Relaxed structures: amorphous Sn42In37Zn21 oxide

A learned potential made each cell by melting and quenching, and DFT then relaxed it at 0 K.

A cell of the glass, with its volume free (In14O61Sn16Zn8), relaxed in r2SCAN+rVV10:
99
Lattice="10.842 0 0 0 10.842 0 0 0 10.842" pbc="T T T"
O 3.553 5.054 0.3
O 1.11 7.488 0.438
Zn 1.252 9.453 0.445
O 6.838 6.082 0.458
O 3.439 2.307 0.551
Sn 10.288 4.099 0.674
O 4.167 8.062 0.657
O 9.724 6.048 0.946
Sn 3.809 0.436 0.951
In 9.239 0.574 1.04
In 5 6.226 1.303
In 8.285 7.662 1.525
O 1.182 4.709 1.566
In 6.426 2.968 1.882
Sn 2.799 3.622 1.856
O 2.533 10.173 2.095
Sn 0.55 6.726 2.235
O 5.137 1.081 2.323
O 7.788 1.435 2.42
O 9.378 3.667 2.392
O 4.611 4.094 2.403
O 8.108 9.705 2.406
O 10.193 8.322 2.45
Zn 3.567 8.457 2.609
O 10.484 0.424 2.728
Sn 6.516 10.73 3.091
O 2.429 2.282 3.22
O 5.435 9.037 3.176
O 4.827 6.553 3.325
O 7.69 6.885 3.319
O 2.114 7.378 3.273
O 6.792 4.271 3.456
In 1.746 0.389 3.783
In 9.418 2.08 3.814
O 10.733 5.804 3.87
Sn 9.762 9.641 3.892
In 8.711 5.097 3.973
Sn 4.966 4.697 4.353
Sn 6.217 7.557 4.456
O 2.903 4.771 4.605
O 0.441 1.937 4.905
O 6.421 0.438 4.977
Zn 2.026 3.111 5.008
O 0.557 10.038 5.037
O 3.416 0.091 5.06
O 9.011 0.381 5.134
O 8.745 3.381 5.217
In 1.571 6.329 5.151
O 8.558 8.689 5.256
Zn 4.713 1.401 5.353
O 5.172 3.182 5.653
O 5.592 6.037 5.752
O 8.458 5.899 5.969
O 5.934 8.78 5.967
Zn 4.115 9.427 6.008
O 0.32 7.709 6.101
O 3.069 7.63 6.202
Sn 10.7 0.748 6.421
Sn 7.493 10.159 6.392
O 0.418 4.976 6.726
O 2.366 2.447 6.757
Sn 9.364 7.395 6.828
In 9.144 4.163 7.06
Zn 6.076 3.484 7.302
In 4.334 6.459 7.457
In 1.591 8.714 7.461
O 9.219 0.011 7.667
O 10.466 2.496 7.661
O 1.096 10.723 7.713
O 6.346 0.047 7.781
O 7.994 8.532 7.797
O 3.69 9.939 7.871
Sn 1.345 3.741 7.969
O 7.663 2.762 8.187
In 2.831 0.984 8.259
O 4.781 2.12 8.394
O 2.974 5.037 8.365
O 5.734 5.072 8.534
O 8.751 5.859 8.587
O 10.524 8.109 8.597
O 5.471 7.705 8.836
Zn 9.235 1.826 9.003
O 2.75 7.737 8.951
Sn 9.134 9.535 9.243
Sn 6.39 1.256 9.326
Sn 7.017 6.543 9.341
O 2.133 2.636 9.399
In 4.192 3.619 9.697
O 0.361 4.887 9.748
Sn 4.192 9.046 9.657
Zn 10.12 6.662 9.882
O 8.084 0.362 10.077
In 2.131 6.135 10.07
O 8.234 8.061 10.344
O 2.686 10.402 10.305
O 5.279 10.665 10.487
O 6.114 2.775 10.697
O 10.376 10.093 10.725
O 9.85 2.339 10.785

A cell of the glass, with its volume free (In14O61Sn16Zn8), relaxed in r2SCAN+rVV10:
99
Lattice="10.7778 0 0 0 10.7778 0 0 0 10.7778" pbc="T T T"
O 0.771 9.382 0.089
O 8.251 10.348 0.095
Zn 5.675 4.409 0.208
Sn 4.826 1.401 0.527
O 0.573 1.554 0.551
Sn 2.558 5.956 0.619
Sn 10.565 7.719 0.731
O 9.497 3.613 0.807
O 3.207 0.344 0.901
O 6.744 2.174 0.85
In 6.637 9.066 0.881
O 1.321 4.427 1.14
In 10.159 0.012 1.332
In 2.792 9.212 1.447
O 3.794 2.792 1.596
O 9.724 6.128 1.685
O 1.546 7.402 1.802
O 5.829 0.034 1.91
O 4.832 8.428 1.871
In 2.039 1.767 2.035
O 6.027 4.894 2.038
O 7.197 7.38 1.976
O 9.703 8.91 2.074
Sn 10.513 4.359 2.454
O 3.565 5.895 2.47
O 9.117 1.207 2.749
Sn 7.175 1.302 2.747
O 1.136 10.768 2.786
Zn 4.404 4.002 2.913
Sn 5.475 6.75 2.876
Zn 8.744 7.543 3.008
O 0.676 2.77 3.371
O 3.067 8.955 3.587
Zn 7.122 4.297 3.682
In 5.061 9.772 3.74
O 6.103 2.626 3.792
O 8.987 4.364 3.827
In 1.907 7.058 3.85
O 3.731 0.704 4.13
O 0.654 5.366 4.143
O 6.877 10.747 4.317
Zn 9.995 1.285 4.533
O 5.75 5.415 4.53
O 5.869 7.993 4.492
Sn 1.979 10.381 4.584
O 3.559 3.629 4.688
O 9.075 7.218 4.796
O 0.933 8.611 4.973
In 1.525 3.388 5.227
O 3.312 6.72 5.29
In 4.833 1.96 5.406
O 9.531 10.251 5.415
Sn 9.695 5.383 5.484
O 1.027 1.216 5.575
O 8.546 1.901 5.785
Zn 7.047 7.164 5.829
Sn 4.332 5.186 5.946
Sn 7.745 0.074 6.186
Sn 10.089 8.49 6.169
O 10.697 3.911 6.446
O 7.891 5.394 6.377
O 2.858 10.052 6.397
Zn 3.315 8.185 6.466
O 5.749 0.551 6.673
O 10.633 6.635 6.828
O 8.069 8.525 6.886
O 5.182 3.54 6.955
O 2.654 4.513 7.012
Zn 9.453 2.598 7.361
O 3.282 1.645 7.5
O 5.363 6.106 7.492
In 1.243 0.51 7.628
O 4.801 8.746 7.705
In 6.895 4.477 7.913
O 0.236 9.309 7.889
O 2.597 7.178 8.047
Sn 4.355 10.667 8.003
In 1.033 5.515 8.144
O 8.152 0.034 8.163
Sn 3.598 3.368 8.448
O -0.001 1.845 8.586
O 7.979 2.882 8.623
In 8.171 8.889 8.967
O 2.6 10.361 9.003
Sn 4.712 7.249 9.088
O 10.149 4.648 9.155
Sn 1.684 8.581 9.204
O 1.966 3.89 9.451
O 5.485 0.294 9.695
In 7.478 1.254 9.732
O 4.924 2.929 9.839
O 6.896 5.319 9.805
O 6.358 8.16 9.825
O 4.116 5.548 10.15
O 1.034 6.703 10.1
O 9.178 7.469 10.07
Sn 0.217 3.124 10.182
O 3.302 8.034 10.473
In 8.759 5.395 10.577

A cell of the glass, with its volume free (In14O61Sn16Zn8), relaxed in r2SCAN+rVV10:
99
Lattice="10.8657 0 0 0 10.8657 0 0 0 10.8657" pbc="T T T"
O 9.308 6.497 0.225
O 10.621 1.007 0.28
In 7.494 5.179 0.302
O 2.045 8.385 0.269
Sn 10.694 4.942 0.54
O 6.64 7.542 0.683
In 4.522 4.368 0.86
O 0.982 3.363 1.163
Sn 8.497 8.392 1.188
Sn 6.107 0.698 1.273
O 2.211 0.752 1.29
O 9.056 3.897 1.315
O 7.841 1.69 1.415
O 7.257 9.898 1.82
O 4.538 10.273 1.752
Zn 1.254 7.708 1.917
O 6.305 5.005 2.031
O 10.438 8.96 2.009
In 0.266 0.143 2.149
O 0.516 5.967 2.105
Zn 5.619 8.751 2.113
O 3.364 5.182 2.323
O 5.112 2.123 2.397
O 8.517 7.162 2.855
In 3.343 1.018 3.058
In 8.752 2.794 3.139
In 1.499 4.371 3.105
O 2.712 7.988 3.093
O 9.963 1.128 3.499
O 5.536 7.482 3.46
Sn 6.961 6.087 3.616
O 1.571 10.652 3.669
Zn 5.851 3.315 3.829
Zn 9.978 8.113 3.824
Sn 3.804 6.464 3.895
O 2.242 2.604 4.064
O 10.416 3.918 4.085
O 7.67 4.242 4.178
O 4.005 10.592 4.592
O 5.28 5.218 4.696
Sn 2.352 9.205 4.702
O 8.687 9.312 4.673
O 2.479 5.273 4.83
O 7.751 1.713 4.894
O 0.583 8.103 5.049
Zn 0.432 2.394 5.068
Sn 9.133 0.282 5.192
O 4.752 2.539 5.214
O 3.646 7.837 5.467
In 9.237 4.825 5.645
O 7.673 6.414 5.588
Sn 3.068 3.584 5.863
O 0.075 0.751 6.019
Zn 7.953 8.249 6.082
Sn 4.618 0.777 6.161
O 1.206 3.592 6.449
In 5.857 5.427 6.739
O 9.476 3.171 6.839
O 2.107 9.596 6.843
O 8.076 0.043 6.917
O 2.921 1.54 6.895
In 0.586 7.755 7.073
O 5.075 9.96 7.092
In 7.695 2.182 7.175
O 10.251 5.888 7.263
O 4.082 4.367 7.406
Sn 3.871 8.413 7.363
O 5.524 7.26 7.614
O 9.081 8.381 7.601
Sn 1.312 0.595 7.659
O 5.705 1.505 7.721
O 6.817 3.956 7.714
O 2.523 6.985 7.821
In 0.154 4.028 8.131
O 10.652 10.41 8.424
Sn 8.663 10.125 8.671
Zn 5.676 10.704 8.841
O 0.888 2.228 8.882
In 5.053 3.159 8.88
In 9.272 6.816 8.971
O 0.416 7.706 9.161
O 8.211 1.227 9.261
O 7.31 6.186 9.289
O 6.907 9.294 9.265
O 4.144 8.736 9.443
O 2.16 0.084 9.595
Sn 5.842 7.54 9.653
O 9.653 3.946 9.799
Sn 2.405 6.842 9.807
O 1.179 5.24 9.899
In 0.541 9.574 10.181
O 4.275 6.169 10.327
O 5.14 0.755 10.41
O 3.448 3.107 10.355
O 9.314 9.273 10.439
O 6.159 3.676 10.572
Sn 1.783 2.019 10.664
Sn 9.045 2.224 10.75
Zn 3.577 10.21 10.853

A cell of the glass, with its volume free (In14O61Sn16Zn8), relaxed in r2SCAN+rVV10:
99
Lattice="10.8014 0 0 0 10.8014 0 0 0 10.8014" pbc="T T T"
O 10.329 3.038 0.466
Zn 10.756 6.349 0.478
O 3.878 7.694 0.516
O 5.224 1.003 0.621
O 6.565 6.458 0.721
O 1.297 4.949 0.818
O 6.862 3.402 0.93
O 0.956 1.044 1.081
O 8.465 1.002 1.117
Sn 3.043 5.943 1.203
Sn 1.576 3.029 1.284
O 9.468 7.774 1.26
Sn 5.584 8.115 1.466
O 0.944 8.939 1.452
Zn 8.156 6.388 1.68
In 8.746 3.222 1.919
Sn 2.242 10.418 1.86
In 4.941 2.584 2.045
O 3.366 4.064 2.112
O 9.385 5.125 2.45
Zn 7.621 10.772 2.648
O 3.339 1.145 2.769
O 4.695 6.749 2.789
Sn 10.345 8.988 2.827
O 3.569 9.226 2.803
O 2.023 6.489 2.889
O 6.276 9.277 2.962
O 0.979 2.93 3.179
O 6.225 1.117 3.546
O 5.938 3.772 3.489
O 7.578 6.799 3.548
O 1.004 10.593 3.532
O 8.819 9.767 3.745
O 8.881 2.307 3.792
Zn 5.856 5.607 3.868
In 4.722 10.528 4.04
In 2.052 4.673 4.109
O 10.543 7.52 4.139
Sn 3.213 7.659 4.074
Sn 1.907 1.457 4.334
Sn 9.238 5.938 4.378
Sn 7.051 2.625 4.669
O 3.019 3.034 4.911
O 0.082 4.853 4.976
In 6.972 8.195 5.018
O 8.166 4.352 5.234
O 3.362 5.977 5.187
O 4.703 8.688 5.255
O 1.991 8.549 5.425
O 3.29 0.41 5.56
Sn 9.876 3.217 5.608
O 6.1 6.316 5.665
O 0.615 1.97 5.86
O 8.796 7.086 6.073
In 0.044 8.304 6.125
O 5.917 2.463 6.283
O 8.437 1.967 6.398
Zn 4.018 2.495 6.42
O 7.023 9.535 6.592
O 10.408 10.246 6.706
Sn 4.556 6.221 6.84
In 3.367 9.359 6.849
In 8.544 0.027 7.138
O 9.658 4.293 7.423
O 4.101 4.401 7.432
In 1.133 0.823 7.506
In 7.181 3.236 7.748
O 3.006 7.219 7.744
O 10.749 7.177 7.85
Sn 8.881 6.327 8.017
O 3.077 1.843 8.085
O 1.873 9.877 8.21
O 7.183 5.21 8.387
Zn 1.449 6.193 8.437
O 5.492 7.323 8.363
O 4.68 10.025 8.417
Sn 6.458 9.093 8.621
O 1.419 4.3 8.789
O 8.219 8.065 8.819
O 7.439 0.115 8.912
O 0.079 1.753 9.01
Sn 3.344 3.657 9.109
O 5.541 2.978 9.276
Sn 10.27 3.725 9.256
O 8.441 2.68 9.393
Zn 3.888 7.369 9.479
In 3.915 0.679 9.75
O 9.594 5.542 9.869
In 1.171 9.03 9.987
O 10.077 9.944 10.104
In 6.231 4.868 10.25
O 4.054 5.248 10.252
O 1.557 7.052 10.253
In 6.925 1.577 10.415
Zn 8.574 8.742 10.611
Sn 10.12 1.002 10.729
O 2.949 2.497 10.702
O 6.585 9.131 10.79
O 2.801 10.136 10.782
